Relaxed structures: Mg4As2Se

In Mg4As2Se, every Se atom was replaced by S or Te. Each began in the structure of Mg4As2Se, and the atoms and the lattice relaxed within its symmetry.

Mg4As2S (P4/mmm), relaxed in PBEsol (VASP):
{"group": "P4/mmm", "cell": {"a": 5.367, "c": 5.251}, "sites": [["As", "2e", 0, 0.5, 0.5], ["Mg", "1b", 0, 0, 0.5], ["Mg", "1d", 0.5, 0.5, 0.5], ["Mg", "2f", 0, 0.5, 0], ["S", "1c", 0.5, 0.5, 0]]}

Mg4As2Te (P4/mmm), held on the lattice of Mg4As2Se, relaxed in PBEsol (VASP):
{"group": "P4/mmm", "cell": {"a": 5.438, "c": 5.348}, "sites": [["As", "2e", 0, 0.5, 0.5], ["Mg", "1b", 0, 0, 0.5], ["Mg", "1d", 0.5, 0.5, 0.5], ["Mg", "2f", 0, 0.5, 0], ["Te", "1c", 0.5, 0.5, 0]]}
